Relaxed structures: F-43m BN(110) on P42/nmc HfO2(101)

5 cells of BN(110) on 2 of HfO2(101), with [001] along [010]; the film is strained by −1.3% and −1.8% in the plane and +0.4% along its normal. The learned potential PET-MAD placed the film on the substrate, for up to three pairs of terminations. DFT then relaxed up to 6 Å on each side of the interface, with the rest of the substrate held and the rest of the film rigid, and the same atoms of each slab alone.

The strained slab of F-43m BN(110) alone (55 B and 55 N atoms), relaxed in r2SCAN+rVV10:
110
Lattice="3.5642 0 0 0 12.53 0 0 0 25.92" pbc="T T F"
N 2.397 1.262 6.547
N 2.393 3.767 6.547
N 2.394 6.272 6.549
N 2.397 8.777 6.549
N 2.396 11.285 6.549
B 3.064 0.008 6.768
B 3.063 2.515 6.768
B 3.063 5.019 6.767
B 3.065 7.524 6.766
B 3.063 10.031 6.769
N 0.584 0.009 7.814
B 1.456 1.261 7.787
N 0.583 2.513 7.814
B 1.454 3.766 7.788
N 0.582 5.019 7.814
B 1.454 6.272 7.789
N 0.584 7.526 7.814
B 1.454 8.78 7.788
N 0.583 10.032 7.815
B 1.454 11.285 7.789
B 3.24 0.008 9.132
N 2.348 1.26 9.121
B 3.239 2.512 9.133
N 2.349 3.765 9.121
B 3.238 5.019 9.134
N 2.35 6.273 9.121
B 3.239 7.526 9.133
N 2.349 8.78 9.12
B 3.239 10.032 9.133
N 2.35 11.286 9.121
N 0.572 0.007 10.398
B 1.466 1.26 10.397
N 0.572 2.513 10.398
B 1.466 3.766 10.397
N 0.572 5.019 10.398
B 1.466 6.272 10.397
N 0.572 7.525 10.398
B 1.466 8.778 10.397
N 0.572 10.031 10.398
B 1.466 11.284 10.397
B 3.248 0.007 11.679
N 2.354 1.26 11.679
B 3.248 2.513 11.679
N 2.354 3.766 11.679
B 3.248 5.019 11.679
N 2.354 6.272 11.679
B 3.248 7.525 11.679
N 2.354 8.778 11.679
B 3.248 10.031 11.679
N 2.354 11.284 11.679
N 0.572 0.007 12.96
B 1.466 1.26 12.96
N 0.572 2.513 12.96
B 1.466 3.766 12.96
N 0.572 5.019 12.96
B 1.466 6.272 12.96
N 0.572 7.525 12.96
B 1.466 8.778 12.96
N 0.572 10.031 12.96
B 1.466 11.284 12.96
B 3.248 0.007 14.241
N 2.354 1.26 14.242
B 3.248 2.513 14.241
N 2.354 3.766 14.242
B 3.248 5.019 14.241
N 2.354 6.272 14.242
B 3.248 7.525 14.241
N 2.354 8.778 14.242
B 3.248 10.031 14.241
N 2.354 11.284 14.242
N 0.572 0.007 15.523
B 1.466 1.26 15.523
N 0.572 2.513 15.523
B 1.466 3.766 15.523
N 0.572 5.019 15.523
B 1.466 6.272 15.523
N 0.572 7.525 15.523
B 1.466 8.778 15.523
N 0.572 10.031 15.523
B 1.466 11.284 15.523
B 3.244 0.008 16.779
N 2.352 1.261 16.798
B 3.244 2.514 16.779
N 2.352 3.767 16.798
B 3.244 5.02 16.779
N 2.352 6.273 16.798
B 3.244 7.526 16.779
N 2.352 8.779 16.798
B 3.244 10.032 16.779
N 2.352 11.285 16.798
N 0.588 0.008 18.101
B 1.461 1.262 18.12
N 0.588 2.514 18.101
B 1.461 3.768 18.12
N 0.588 5.02 18.101
B 1.461 6.274 18.12
N 0.588 7.526 18.101
B 1.461 8.78 18.12
N 0.588 10.032 18.101
B 1.461 11.286 18.12
B 3.059 0.009 19.141
B 3.059 2.515 19.141
B 3.059 5.021 19.141
B 3.059 7.527 19.141
B 3.059 10.033 19.141
N 2.396 1.262 19.371
N 2.396 3.768 19.371
N 2.396 6.274 19.371
N 2.396 8.78 19.371
N 2.396 11.286 19.371
